Relaxed structures: HfNi6Ge6

Films of HfNi6Ge6 with (10-11) faces were cut to different thicknesses. Each has the bulk's composition, and bare surfaces. Indices refer to the conventional cell of the ordered crystal (P6/mmm). The in-plane lattice was held at the bulk's, and all atoms relaxed.

The (10-11) surface of HfNi6Ge6 (P6/mmm), 3.8 Å film, relaxed in r2SCAN:
13
Lattice="5.0683 0 0 -2.5342 8.8835 0 0 0 15.5825" pbc="T T F"
Ge 2.534 3.697 5.641
Ni 0 3.042 6.162
Ge 0 0.946 6.977
Ni -1.277 4.794 7.317
Ni 1.277 4.794 7.317
Ge 0 6.742 7.26
Hf 2.534 2.146 7.791
Ge 2.534 6.433 8.323
Ni -1.257 8.381 8.266
Ni 1.257 8.381 8.266
Ge 0 3.346 8.606
Ni 0 1.25 9.42
Ge 2.534 0.595 9.942

The (10-11) surface of HfNi6Ge6 (P6/mmm), 3.8 Å film, relaxed in PBEsol:
13
Lattice="5.0373 0 0 -2.5186 8.8758 0 0 0 15.5825" pbc="T T F"
Ge 2.519 3.684 5.633
Ni 0 3.036 6.177
Ge 0 0.934 6.957
Ni -1.274 4.782 7.318
Ni 1.274 4.782 7.318
Ge 0 6.734 7.253
Hf 2.519 2.144 7.791
Ge 2.519 6.429 8.329
Ni -1.245 8.381 8.264
Ni 1.245 8.381 8.264
Ge 0 3.354 8.625
Ni 0 1.252 9.405
Ge 2.519 0.604 9.95

The (10-11) surface of HfNi6Ge6 (P6/mmm), 7.6 Å film, relaxed in r2SCAN:
26
Lattice="5.0683 0 0 -2.5342 8.8835 0 0 0 19.3816" pbc="T T F"
Ge 0 1.406 6.59
Ge 2.534 4.562 6.596
Ni 0 3.826 6.836
Ge 0 6.262 6.831
Ni -1.18 8.419 7.043
Ni 1.18 8.419 7.043
Hf 2.534 2.089 7.708
Ge 2.534 6.802 8.065
Ni -1.231 4.826 8.806
Ni 1.231 4.826 8.806
Ni 0 0.231 8.988
Ge 0 2.774 8.972
Ge 0 8.762 9.202
Ge 0 6.559 10.18
Ge 2.534 3.663 10.41
Ni 2.534 6.206 10.393
Ni 1.304 1.611 10.575
Ni 3.765 1.611 10.575
Ge 2.534 8.518 11.317
Hf 0 4.348 11.674
Ni -1.18 6.901 12.338
Ni 1.18 6.901 12.338
Ni 2.534 2.611 12.546
Ge 2.534 0.175 12.551
Ge 0 1.875 12.786
Ge 2.534 5.031 12.792

The (10-11) surface of HfNi6Ge6 (P6/mmm), 7.6 Å film, relaxed in PBEsol:
26
Lattice="5.0373 0 0 -2.5186 8.8758 0 0 0 19.3816" pbc="T T F"
Ge 0 1.43 6.58
Ge 2.519 4.574 6.606
Ni 0 3.83 6.845
Ge 0 6.277 6.857
Ni -1.177 8.429 7.043
Ni 1.177 8.429 7.043
Hf 2.519 2.091 7.712
Ge 2.519 6.831 8.115
Ni -1.225 4.83 8.802
Ni 1.225 4.83 8.802
Ni 0 0.28 8.966
Ge 0 2.786 8.98
Ge 0 8.756 9.201
Ge 0 6.551 10.181
Ge 2.519 3.646 10.401
Ni 2.519 6.152 10.416
Ni 1.293 1.601 10.58
Ni 3.744 1.601 10.58
Ge 2.519 8.476 11.267
Hf 0 4.34 11.67
Ni -1.177 6.879 12.338
Ni 1.177 6.879 12.338
Ge 2.519 0.155 12.524
Ni 2.519 2.601 12.537
Ge 0 1.857 12.775
Ge 2.519 5.002 12.802

The (10-11) surface of HfNi6Ge6 (P6/mmm), 11.4 Å film, relaxed in r2SCAN:
39
Lattice="5.0683 0 0 -2.5342 8.8835 0 0 0 23.1807" pbc="T T F"
Ge 0 1.423 6.505
Ge 2.534 4.599 6.557
Ni 0 3.819 6.814
Ge 0 6.26 6.923
Ni -1.195 8.387 7.031
Ni 1.195 8.387 7.031
Hf 2.534 2.098 7.638
Ge 2.534 6.855 8.211
Ni 0 0.438 8.845
Ni -1.243 4.871 8.773
Ni 1.243 4.871 8.773
Ge 0 2.823 8.97
Ge 0 8.778 9.148
Ge 0 6.563 10.226
Ge 2.534 3.606 10.356
Ni 1.269 1.585 10.643
Ni 3.8 1.585 10.643
Ni 2.534 6.047 10.583
Ge 2.534 8.384 10.982
Hf 0 4.291 11.59
Ge 2.534 0.199 12.199
Ni -1.269 6.998 12.537
Ni 1.269 6.998 12.537
Ni 2.534 2.535 12.597
Ge 2.534 4.977 12.824
Ge 0 2.02 12.955
Ge 2.534 8.688 14.033
Ge 0 5.76 14.211
Ni 0 8.145 14.336
Ni 1.243 3.711 14.407
Ni 3.825 3.711 14.407
Ge 2.534 1.728 14.97
Hf 2.534 6.484 15.543
Ni 1.195 0.196 16.15
Ni 3.874 0.196 16.15
Ge 0 2.323 16.258
Ni 0 4.764 16.367
Ge 2.534 3.983 16.624
Ge 0 7.16 16.676

The (10-11) surface of HfNi6Ge6 (P6/mmm), 11.4 Å film, relaxed in PBEsol:
39
Lattice="5.0373 0 0 -2.5186 8.8758 0 0 0 23.1807" pbc="T T F"
Ge 0 1.452 6.511
Ge 2.519 4.625 6.58
Ni 0 3.829 6.839
Ge 0 6.283 6.943
Ni -1.19 8.411 7.037
Ni 1.19 8.411 7.037
Hf 2.519 2.114 7.659
Ge 2.519 6.895 8.255
Ni 0 0.474 8.848
Ni -1.236 4.895 8.781
Ni 1.236 4.895 8.781
Ge 0 2.847 8.992
Ge 0 8.783 9.155
Ge 0 6.571 10.239
Ge 2.519 3.606 10.346
Ni 2.519 6.025 10.603
Ni 1.26 1.59 10.652
Ni 3.777 1.59 10.652
Ge 2.519 8.375 10.973
Hf 0 4.288 11.59
Ge 2.519 0.201 12.208
Ni -1.26 6.985 12.528
Ni 1.26 6.985 12.528
Ni 2.519 2.551 12.578
Ge 2.519 4.97 12.835
Ge 0 2.005 12.941
Ge 2.519 8.668 14.026
Ge 0 5.728 14.189
Ni 0 8.102 14.333
Ni 1.236 3.68 14.399
Ni 3.802 3.68 14.399
Ge 2.519 1.68 14.925
Hf 2.519 6.461 15.522
Ni 1.19 0.165 16.144
Ni 3.848 0.165 16.144
Ge 0 2.292 16.238
Ni 0 4.747 16.342
Ge 2.519 3.95 16.601
Ge 0 7.124 16.669
